Relaxed structures: BaAgF5

In BaAgF5, one F atom in 20 (site 2 of 5) was replaced by O, Cl or Br. All runs used one cell of 28 atoms, in which the atoms and the lattice relaxed.

BaAgF5 (P-1), relaxed in r2SCAN+D3(BJ)-ATM:
{"group": "P-1", "cell": {"a": 4.339, "b": 6.802, "c": 7.645, "alpha": 88.44, "beta": 78.65, "gamma": 79.32}, "sites": [["Ag", "2i", 0.0034, 0.8083, 0.6828], ["Ba", "2i", 0.4134, 0.31, 0.8275], ["F", "2i", 0.0586, 0.0855, 0.6678], ["F", "2i", 0.0737, 0.4633, 0.3059], ["F", "2i", 0.1702, 0.6651, 0.9784], ["F", "2i", 0.3973, 0.1011, 0.1586], ["F", "2i", 0.4125, 0.7208, 0.533]]}

BaAgF5 (P-1), relaxed in HISS:
{"group": "P-1", "cell": {"a": 4.424, "b": 7.025, "c": 7.722, "alpha": 89.7, "beta": 78.83, "gamma": 77.59}, "sites": [["Ag", "2i", 0.0233, 0.8101, 0.6814], ["Ba", "2i", 0.3951, 0.3013, 0.837], ["F", "2i", 0.0329, 0.449, 0.3104], ["F", "2i", 0.0624, 0.0753, 0.6754], ["F", "2i", 0.1883, 0.655, 0.9844], ["F", "2i", 0.3632, 0.1044, 0.156], ["F", "2i", 0.409, 0.7317, 0.5205]]}

O substituting for F (site 2 of 5) in BaAgF5 (P-1), 1 in 20, spin-polarized, relaxed in r2SCAN:
28
Lattice="2.7663 -0.4305 6.8165 3.578 7.2563 0.1677 -8.6764 0.8352 -0.3806" pbc="T T T"
F -6.361 1.796 0.312
F -5.185 5.625 0.336
F -0.945 5.111 0.504
F -1.955 1.408 0.681
Ag -4.926 2.844 1.124
Ag -0.438 2.433 1.267
F 1.093 3.449 1.805
Ba -2.887 6.609 1.897
F -4.13 0.498 2.034
O -3.485 3.728 1.959
Ba 1.452 6.109 2.148
F 0.2 0.097 2.283
F -5.753 2.698 2.893
F -1.13 2.435 3.07
F -1.111 5.272 3.501
F 3.301 4.868 3.74
Ba -3.771 1.578 4.43
F -2.534 7.545 4.353
F 1.803 7.182 4.525
Ba 0.564 1.109 4.716
F -3.344 4.248 4.717
F 1.035 3.818 4.812
Ag -1.808 5.233 5.307
Ag 2.521 4.797 5.51
F -0.312 6.262 5.929
F -1.387 2.571 6.143
F 2.889 2.07 6.228
F 3.955 5.863 6.226

O substituting for F (site 2 of 5) in BaAgF5 (P-1), 1 in 20, spin-polarized, relaxed in PBEsol:
28
Lattice="2.6844 -0.5698 6.8121 3.5103 7.3104 0.0072 -8.6367 0.9095 -0.3047" pbc="T T T"
F -5.263 5.676 0.202
F -0.966 5.233 0.435
F -6.274 1.835 0.47
F -1.927 1.334 0.636
Ag -4.799 2.92 1.151
Ag -0.492 2.445 1.27
O -3.325 3.896 1.742
F 0.977 3.516 1.847
Ba -2.903 6.713 1.803
Ba 1.397 6.174 1.991
F -4.086 0.475 2.165
F 0.203 -0.001 2.322
F -5.539 2.799 2.949
F -1.173 2.35 3.066
F -1.214 5.308 3.412
F 3.058 4.824 3.631
F -2.658 7.635 4.216
F 1.661 7.192 4.373
F -3.394 4.148 4.534
Ba -3.841 1.469 4.565
Ba 0.476 1.014 4.707
F 0.868 3.693 4.833
Ag -1.932 5.193 5.193
Ag 2.351 4.742 5.418
F -0.495 6.276 5.867
F -1.496 2.439 6.105
F 3.803 5.828 6.052
F 2.796 1.973 6.247

O substituting for F (site 2 of 5) in BaAgF5 (P-1), 1 in 20, spin-polarized, relaxed in r2SCAN+D3(BJ)-ATM:
28
Lattice="2.7631 -0.4241 6.786 3.567 7.2239 0.1744 -8.6372 0.8252 -0.3906" pbc="T T T"
F -6.343 1.79 0.306
F -5.159 5.585 0.334
F -0.933 5.077 0.507
F -1.966 1.414 0.678
Ag -4.904 2.833 1.115
Ag -0.442 2.425 1.267
F 1.099 3.422 1.809
O -3.455 3.707 1.946
Ba -2.874 6.57 1.885
F -4.117 0.5 2.008
Ba 1.444 6.072 2.144
F 0.191 0.106 2.263
F -5.725 2.693 2.886
F -1.136 2.427 3.07
F -1.084 5.242 3.47
F 3.31 4.843 3.712
F -2.503 7.503 4.339
Ba -3.739 1.574 4.402
F 1.815 7.139 4.521
Ba 0.574 1.112 4.695
F -3.326 4.233 4.681
F 1.035 3.813 4.78
Ag -1.784 5.203 5.276
Ag 2.53 4.774 5.484
F -0.286 6.225 5.901
F -1.374 2.567 6.1
F 2.882 2.072 6.198
F 3.968 5.829 6.202

O substituting for F (site 2 of 5) in BaAgF5 (P-1), 1 in 20, spin-polarized, relaxed in HSE06:
28
Lattice="2.6714 -0.5901 6.9866 3.6813 7.4191 -0.0795 -8.9114 0.8549 -0.1924" pbc="T T T"
F -5.365 5.765 0.249
F -0.988 5.311 0.408
F -6.397 1.789 0.549
F -1.822 1.325 0.684
Ag -4.915 2.89 1.184
Ag -0.399 2.472 1.252
O -3.443 3.916 1.746
F 1.027 3.613 1.755
Ba -2.897 6.815 1.843
Ba 1.545 6.297 1.977
F -4.208 0.374 2.332
F 0.224 -0.088 2.461
F -1.015 2.399 3.044
F -5.574 2.804 2.986
F -1.472 5.297 3.621
F 2.955 4.854 3.799
F -2.79 7.746 4.294
F 1.663 7.347 4.38
Ba -4.099 1.398 4.771
Ba 0.355 0.953 4.872
F -3.543 4.105 4.861
F 0.865 3.663 5.037
Ag -2.104 5.213 5.41
Ag 2.297 4.778 5.576
F -0.658 6.318 6.001
F 3.724 5.906 6.17
F -1.609 2.368 6.339
F 2.825 1.947 6.404

O substituting for F (site 2 of 5) in BaAgF5 (P-1), 1 in 20, spin-polarized, relaxed in HISS:
28
Lattice="2.6949 -0.5233 6.9145 3.6436 7.3309 0.0119 -8.817 0.8398 -0.2493" pbc="T T T"
F -5.304 5.696 0.26
F -0.975 5.224 0.422
F -6.365 1.773 0.483
F -1.842 1.346 0.687
Ag -4.918 2.855 1.178
Ag -0.406 2.446 1.263
F 1.031 3.551 1.769
O -3.473 3.858 1.816
Ba -2.881 6.711 1.86
Ba 1.527 6.217 2.024
F -4.172 0.434 2.231
F 0.226 0.001 2.388
F -5.629 2.752 2.95
F -1.04 2.398 3.037
F -1.351 5.269 3.596
F 3.066 4.855 3.791
F -2.709 7.617 4.325
F 1.705 7.247 4.436
Ba -3.999 1.44 4.67
Ba 0.424 1.012 4.816
F -3.45 4.124 4.809
F 0.943 3.697 4.96
Ag -2.007 5.201 5.366
Ag 2.366 4.778 5.542
F -0.562 6.272 5.97
F 3.777 5.878 6.178
F -1.529 2.429 6.298
F 2.845 1.981 6.355

Cl substituting for F (site 2 of 5) in BaAgF5 (P-1), 1 in 20, relaxed in r2SCAN:
28
Lattice="2.7124 -0.4658 6.8951 3.6374 7.4176 0.092 -8.7625 0.8294 -0.2894" pbc="T T T"
F -6.623 1.835 0.346
F -5.137 5.836 0.415
F -0.915 5.327 0.556
F -1.73 1.286 0.702
Ag -5.102 2.829 1.107
Ag -0.278 2.461 1.196
F 1.197 3.616 1.598
Ba -2.858 6.877 1.899
Cl -3.276 3.727 2.014
F -4.149 0.497 2.122
Ba 1.521 6.282 2.107
F 0.206 0.011 2.443
F -5.895 2.647 2.871
F -0.821 2.499 3.036
F -1.335 5.329 3.594
F 3.096 4.892 3.818
F -2.605 7.709 4.397
Ba -3.927 1.558 4.537
F 1.74 7.399 4.481
Ba 0.479 1.062 4.842
F 0.911 3.829 5.045
F -3.454 4.276 5.025
Ag -1.92 5.343 5.437
Ag 2.406 4.884 5.612
F -0.394 6.408 5.936
F 2.845 2.082 6.198
F -1.625 2.444 6.214
F 3.867 5.992 6.22

Cl substituting for F (site 2 of 5) in BaAgF5 (P-1), 1 in 20, relaxed in PBEsol:
28
Lattice="2.5251 -0.4832 6.9523 3.698 7.3676 -0.052 -8.8769 0.8105 -0.0121" pbc="T T T"
F -5.092 5.871 0.516
F -6.719 1.78 0.575
F -1.572 1.268 0.697
F -0.945 5.359 0.735
Ag -0.122 2.497 1.051
Ag -5.132 2.719 1.294
F 1.333 3.715 1.297
Ba 1.522 6.345 2.01
Ba -2.903 6.808 2.033
Cl -3.299 3.606 2.192
F -4.273 0.444 2.373
F 3.862 7.17 2.564
F -0.479 2.559 2.92
F -5.941 2.637 3.049
F -1.537 5.214 3.756
F 2.388 4.752 3.941
F -2.088 0.182 4.348
F -2.783 7.66 4.509
Ba -4.169 1.52 4.789
Ba 0.296 0.984 4.893
F -3.603 4.204 5.227
F 0.461 3.678 5.512
Ag -2.072 5.283 5.602
Ag 1.956 4.839 5.793
F -0.525 6.357 6.041
F 2.688 2.052 6.093
F 3.454 6.002 6.169
F -1.86 2.225 6.456

Cl substituting for F (site 2 of 5) in BaAgF5 (P-1), 1 in 20, relaxed in r2SCAN+D3(BJ)-ATM:
28
Lattice="2.7331 -0.4543 6.8474 3.6014 7.3902 0.127 -8.6978 0.8364 -0.3374" pbc="T T T"
F -6.587 1.846 0.307
F -5.122 5.799 0.401
F -0.912 5.291 0.547
F -1.752 1.279 0.703
Ag -5.072 2.845 1.067
Ag -0.303 2.444 1.216
F 1.177 3.586 1.637
Ba -2.855 6.86 1.879
Cl -3.24 3.734 1.961
F -4.118 0.518 2.056
Ba 1.484 6.236 2.134
F 0.197 0.044 2.406
F -5.853 2.667 2.836
F -0.873 2.483 3.053
F -1.271 5.331 3.539
F 3.179 4.897 3.78
F -2.555 7.69 4.369
Ba -3.852 1.578 4.463
F 1.756 7.35 4.504
Ba 0.513 1.076 4.812
F -3.414 4.283 4.949
F 0.962 3.844 4.953
Ag -1.874 5.336 5.378
Ag 2.459 4.872 5.565
F -0.354 6.393 5.896
F -1.578 2.478 6.125
F 2.856 2.091 6.174
F 3.915 5.963 6.209

Br substituting for F (site 2 of 5) in BaAgF5 (P-1), 1 in 20, relaxed in r2SCAN (doubtful):
28
Lattice="2.581 -0.4506 6.9675 3.7306 7.4499 0.0071 -8.8691 0.7769 -0.0853" pbc="T T T"
F -6.786 1.778 0.494
F -5.086 5.904 0.525
F -1.566 1.278 0.709
F -0.892 5.426 0.713
Ag -0.11 2.508 1.069
Ag -5.191 2.745 1.232
F 1.359 3.716 1.309
Ba 1.579 6.37 2.05
Ba -2.852 6.937 2.016
Br -3.236 3.648 2.193
F -4.23 0.468 2.302
F 3.895 7.349 2.602
F -0.472 2.609 2.94
F -5.997 2.579 2.999
F -1.472 5.274 3.764
F 2.613 4.785 3.952
F -2.052 0.075 4.407
F -2.716 7.694 4.553
Ba -4.135 1.5 4.762
Ba 0.333 1.037 4.925
F -3.555 4.27 5.256
F 0.591 3.785 5.475
Ag -2.014 5.343 5.619
Ag 2.113 4.91 5.791
F 2.738 2.11 6.119
F -0.459 6.408 6.062
F 3.626 6.047 6.204
F -1.832 2.314 6.408

Br substituting for F (site 2 of 5) in BaAgF5 (P-1), 1 in 20, relaxed in PBEsol:
28
Lattice="2.5284 -0.5154 6.9669 3.7363 7.4454 -0.0928 -8.8934 0.7829 -0.0162" pbc="T T T"
F -6.767 1.744 0.532
F -5.054 5.95 0.483
F -1.527 1.254 0.701
F -0.926 5.42 0.692
Ag -0.091 2.507 1.044
Ag -5.157 2.696 1.266
F 1.351 3.745 1.275
Ba 1.576 6.39 1.973
Ba -2.863 6.937 1.973
Br -3.246 3.645 2.254
F -4.25 0.408 2.382
F 3.893 7.23 2.559
F -0.413 2.55 2.92
F -5.964 2.55 3.029
F -1.587 5.194 3.709
F 2.416 4.783 3.914
F -2.094 0.151 4.358
F -2.765 7.686 4.477
Ba -4.194 1.465 4.807
Ba 0.283 0.965 4.923
F -3.608 4.199 5.269
F 0.492 3.693 5.484
Ag -2.075 5.293 5.576
Ag 1.982 4.863 5.766
F -0.513 6.368 5.957
F 2.687 2.052 6.096
F 3.473 6.037 6.146
F -1.859 2.206 6.446

Br substituting for F (site 2 of 5) in BaAgF5 (P-1), 1 in 20, relaxed in r2SCAN+D3(BJ)-ATM:
28
Lattice="2.6513 -0.4658 6.9109 3.6818 7.4434 0.046 -8.7785 0.7886 -0.2085" pbc="T T T"
F -6.718 1.79 0.383
F -5.073 5.871 0.461
F -0.88 5.381 0.617
F -1.633 1.273 0.711
Ag -0.177 2.478 1.128
Ag -5.159 2.79 1.143
F 1.299 3.662 1.437
Ba -2.817 6.945 1.91
Br -3.222 3.701 2.114
Ba 1.568 6.318 2.066
F -4.15 0.479 2.187
F 0.183 -0.032 2.513
F -5.954 2.575 2.913
F -0.62 2.563 2.987
F -1.411 5.277 3.633
F 2.922 4.828 3.851
F 1.726 7.439 4.446
F -2.629 7.678 4.445
Ba -4.013 1.499 4.626
Ba 0.415 1.044 4.881
F -3.501 4.261 5.139
F 0.789 3.811 5.205
Ag -1.952 5.327 5.492
Ag 2.305 4.89 5.664
F -0.401 6.385 5.94
F 2.791 2.091 6.13
F 3.792 6.011 6.188
F -1.718 2.389 6.267

Br substituting for F (site 2 of 5) in BaAgF5 (P-1), 1 in 20, relaxed in HSE06:
28
Lattice="2.5526 -0.5452 7.0864 3.8113 7.5808 -0.1306 -9.0541 0.7886 0.0081" pbc="T T T"
F -5.118 6.039 0.438
F -6.849 1.773 0.601
F -0.974 5.519 0.642
F -1.439 1.236 0.7
Ag -0.063 2.538 1.047
Ag -5.223 2.701 1.301
F 1.302 3.835 1.292
Ba 1.596 6.53 1.985
Ba -2.924 7.019 2.019
Br -3.279 3.632 2.214
F -4.372 0.38 2.448
F 3.959 7.251 2.625
F -0.362 2.512 2.913
F -5.991 2.645 3.062
F -1.622 5.336 3.82
F 2.36 4.909 4.005
F -2.166 0.225 4.385
F -2.831 7.865 4.523
Ba -4.307 1.47 4.915
Ba 0.246 0.945 5.005
F -3.598 4.257 5.347
F 0.509 3.743 5.571
Ag -2.109 5.385 5.666
Ag 1.955 4.944 5.85
F -0.581 6.481 6.055
F 2.733 2.087 6.235
F 3.413 6.144 6.222
F -1.927 2.137 6.607

Br substituting for F (site 2 of 5) in BaAgF5 (P-1), 1 in 20, relaxed in HISS:
28
Lattice="2.513 -0.5116 7.0449 3.799 7.5023 -0.1164 -9.0098 0.7727 0.0454" pbc="T T T"
F -5.066 5.959 0.459
F -1.412 1.223 0.699
F -6.848 1.781 0.657
F -0.968 5.457 0.68
Ag -0.046 2.516 1.033
Ag -5.204 2.672 1.333
F 1.307 3.808 1.261
Ba 1.567 6.466 1.985
Ba -2.92 6.928 2.052
Br -3.241 3.565 2.204
F -4.379 0.419 2.435
F 3.926 7.175 2.636
F -0.328 2.492 2.887
F -5.952 2.661 3.089
F -1.586 5.304 3.835
F 2.261 4.865 4.018
F -2.178 0.231 4.371
F -2.817 7.761 4.569
Ba -4.299 1.491 4.925
Ba 0.225 0.954 4.995
F -3.559 4.234 5.326
F 0.441 3.724 5.605
Ag -2.084 5.352 5.662
Ag 1.887 4.913 5.853
F -0.565 6.433 6.071
F 2.687 2.109 6.19
F 3.347 6.092 6.198
F -1.966 2.102 6.605
